Relaxed surfaces of PbSnHfO6 (P42nm)

Miller indices refer to the conventional cell with roughly a = 4.8 Å, c = 9.7 Å. A slab's termination, or an adsorbate's site, needn't be the most stable one. Unless it was free, the lattice is the bulk crystal's, which may come from another functional.

A (110) slab (6 Hf, 36 O, 6 Pb and 6 Sn atoms), relaxed in r2SCAN+rVV10:
54
Lattice="6.8159 0 0 0 9.7529 0 0 0 24.5428" pbc="T T F"
O 0 3.192 7.471
O 0 6.569 7.474
O 0 0 7.602
O 2.122 1.715 8.633
O 4.694 1.715 8.633
Hf 0 1.641 8.661
Pb 0 4.882 8.672
O 2.19 4.853 8.689
O 4.626 4.853 8.689
Sn 0 8.121 8.731
O 2.113 8.07 8.65
O 4.703 8.07 8.65
Pb 3.408 0.008 8.846
Sn 3.408 3.255 8.927
Hf 3.408 6.494 8.971
O 0 3.215 10.221
O 0 6.595 10.189
O 0 9.719 10.164
O 3.408 3.168 10.903
O 3.408 6.559 10.906
O 3.408 9.737 10.964
Pb 0 0.01 12.271
Hf 3.408 1.593 12.271
O 1.376 1.71 12.271
O 5.44 1.71 12.271
Sn 0 3.239 12.271
Pb 3.408 4.838 12.271
O 1.316 4.885 12.271
O 5.5 4.885 12.271
Hf 0 6.526 12.271
O 1.414 8.027 12.271
O 5.402 8.027 12.271
Sn 3.408 8.142 12.271
O 3.408 3.168 13.639
O 3.408 6.559 13.637
O 3.408 9.737 13.579
O 0 3.215 14.321
O 0 6.595 14.353
O 0 9.719 14.378
Sn 3.408 3.255 15.616
Hf 3.408 6.494 15.572
Pb 3.408 0.008 15.697
Sn 0 8.121 15.812
Hf 0 1.641 15.882
O 2.122 1.715 15.909
O 4.694 1.715 15.909
Pb 0 4.882 15.87
O 2.19 4.853 15.853
O 4.626 4.853 15.853
O 2.113 8.07 15.893
O 4.703 8.07 15.893
O 0 0 16.941
O 0 3.192 17.072
O 0 6.569 17.069

A (100) slab (6 Hf, 36 O, 6 Pb and 6 Sn atoms), relaxed in r2SCAN+rVV10:
54
Lattice="4.8196 0 0 0 9.7529 0 0 0 28.9771" pbc="T T F"
O 1.729 3.181 7.298
O 1.671 6.597 7.297
O 1.696 9.735 7.441
Pb 2.336 4.895 8.303
Hf 2.249 1.621 8.396
Sn 2.318 8.126 8.422
O 3.499 3.202 9.227
O 3.479 6.598 9.231
O 3.458 9.727 9.207
O 0.975 1.693 9.892
O 1.011 8.056 9.947
O 0.945 4.879 9.951
Sn 4.776 3.264 10.799
Hf 4.788 6.494 10.823
Pb 4.749 9.741 10.858
O 3.794 1.714 11.747
O 3.835 4.867 11.707
O 3.77 8.034 11.791
O 1.363 3.19 12.303
O 1.377 6.562 12.356
O 1.437 9.742 12.365
Hf 2.361 1.64 13.26
Pb 2.358 4.877 13.266
Sn 2.36 8.113 13.274
O 3.288 9.741 14.145
O 3.344 3.195 14.224
O 3.327 6.564 14.23
O 0.917 1.687 14.747
O 0.878 4.865 14.832
O 0.934 8.071 14.753
Pb 4.768 0.001 15.711
Sn 4.77 3.237 15.703
Hf 4.77 6.516 15.717
O 3.787 1.685 16.622
O 3.846 4.866 16.612
O 3.773 8.066 16.674
O 1.36 3.158 17.187
O 1.385 6.59 17.23
O 1.425 9.744 17.271
Pb 2.339 4.864 18.119
Hf 2.378 1.617 18.154
Sn 2.367 8.14 18.178
O 3.354 0.003 19.026
O 3.42 3.179 19.03
O 3.385 6.57 19.085
O 1.069 1.721 19.746
O 1.09 8.078 19.75
O 1.048 4.85 19.77
Sn 4.728 3.25 20.555
Hf 4.659 6.497 20.581
Pb 4.746 0.018 20.675
O 4.106 4.859 21.536
O 4.081 1.721 21.68
O 4.139 8.057 21.679

A (101) slab (6 Hf, 36 O, 6 Pb and 6 Sn atoms), relaxed in r2SCAN+rVV10 with the first 18 atoms held:
54
Lattice="4.8196 0 0 0 10.8787 0 0 0 26.7441" pbc="T T F"
O 0.907 0.49 11.821
O 1.503 5.929 11.821
Sn 2.41 4.078 11.917
Sn 0 9.517 11.917
O 3.356 2.262 12.075
O 3.874 7.701 12.075
O 0.964 3.399 13.195
O 1.446 8.838 13.195
Hf 0 1.566 13.364
O 3.317 5.126 13.447
Hf 2.41 7.006 13.364
O 3.913 10.565 13.447
O 1.464 0.965 14.7
O 0.946 6.404 14.7
Pb 0 4.475 14.802
Pb 2.41 9.915 14.802
O 3.855 2.545 14.923
O 3.374 7.984 14.923
O 0.681 2.492 7.371
O 1.728 7.931 7.371
O 3.586 4.685 7.476
O 3.643 10.125 7.476
Sn 4.693 0.791 7.835
Sn 2.536 6.231 7.835
Hf 4.809 3.733 8.841
Hf 2.42 9.173 8.841
O 1.351 0.053 8.905
O 1.059 5.493 8.905
O 3.719 1.959 9.14
O 3.51 7.398 9.14
O 1.372 3.112 10.361
O 1.038 8.551 10.361
Pb 2.368 1.173 10.509
O 3.783 4.704 10.48
Pb 0.042 6.613 10.509
O 3.447 10.144 10.48
Sn 2.454 1.933 16.238
Sn 4.775 7.372 16.238
O 1.435 3.758 16.251
O 0.975 9.197 16.251
O 3.454 0.122 16.408
O 3.776 5.561 16.408
O 1.136 1.127 17.522
O 1.274 6.567 17.522
O 3.398 3.019 17.744
O 3.832 8.459 17.744
Hf 2.407 4.841 17.803
Hf 0.003 10.28 17.803
Pb 0.148 2.331 19.004
Pb 2.261 7.77 19.004
O 1.158 4.006 19.286
O 1.252 9.445 19.286
O 4.092 0.56 19.367
O 3.138 5.999 19.367

A (110) slab (10 Hf, 60 O, 10 Pb and 10 Sn atoms), relaxed in r2SCAN+rVV10 with the first 24 atoms held:
90
Lattice="6.8159 0 0 0 9.7529 0 0 0 31.3587" pbc="T T F"
O 3.408 3.202 13.635
O 3.408 6.563 13.609
O 3.408 9.738 13.554
O 0 3.202 14.316
O 0 6.563 14.342
O 0 9.738 14.397
Pb 3.408 0.002 15.679
Hf 0 1.634 15.679
O 2.07 1.687 15.679
O 4.746 1.687 15.679
Sn 3.408 3.245 15.679
Pb 0 4.879 15.679
O 2.125 4.862 15.679
O 4.691 4.862 15.679
Hf 3.408 6.511 15.679
Sn 0 8.121 15.679
O 2.045 8.078 15.679
O 4.771 8.078 15.679
O 0 3.202 17.043
O 0 6.563 17.017
O 0 9.738 16.962
O 3.408 3.202 17.724
O 3.408 6.563 17.75
O 3.408 9.738 17.805
O 0 3.196 7.406
O 0 6.573 7.429
O 0 0 7.536
Hf 0 1.641 8.59
O 2.122 1.721 8.638
O 4.694 1.721 8.638
Pb 0 4.879 8.612
O 2.112 8.076 8.639
O 4.704 8.076 8.639
O 2.188 4.858 8.687
O 4.628 4.858 8.687
Sn 0 8.129 8.678
Pb 3.408 0.015 8.875
Sn 3.408 3.262 8.954
Hf 3.408 6.501 8.971
O 0 9.727 10.099
O 0 3.205 10.162
O 0 6.603 10.152
O 3.408 3.188 10.928
O 3.408 6.572 10.901
O 3.408 9.747 10.983
Pb 0 0.009 12.204
Sn 0 3.246 12.197
O 1.294 4.878 12.247
O 5.522 4.878 12.247
Hf 0 6.521 12.2
Hf 3.408 1.621 12.312
O 1.358 1.704 12.276
O 5.458 1.704 12.276
Pb 3.408 4.87 12.329
O 1.389 8.054 12.268
Sn 3.408 8.134 12.296
O 5.427 8.054 12.268
Hf 3.408 1.621 19.046
Pb 3.408 4.87 19.029
O 1.358 1.704 19.082
O 5.458 1.704 19.082
O 1.294 4.878 19.112
O 5.522 4.878 19.112
O 1.389 8.054 19.091
Sn 3.408 8.134 19.063
O 5.427 8.054 19.091
Pb 0 0.009 19.154
Sn 0 3.246 19.162
Hf 0 6.521 19.159
O 3.408 3.188 20.431
O 3.408 9.747 20.376
O 3.408 6.572 20.458
O 0 3.205 21.196
O 0 6.603 21.207
O 0 9.727 21.26
Sn 3.408 3.262 22.404
Hf 3.408 6.501 22.388
Pb 3.408 0.015 22.484
O 2.122 1.721 22.721
O 4.694 1.721 22.721
Pb 0 4.879 22.747
O 2.188 4.858 22.672
O 4.628 4.858 22.672
Sn 0 8.129 22.681
O 2.112 8.076 22.72
O 4.704 8.076 22.72
Hf 0 1.641 22.769
O 0 0 23.823
O 0 6.573 23.93
O 0 3.196 23.953
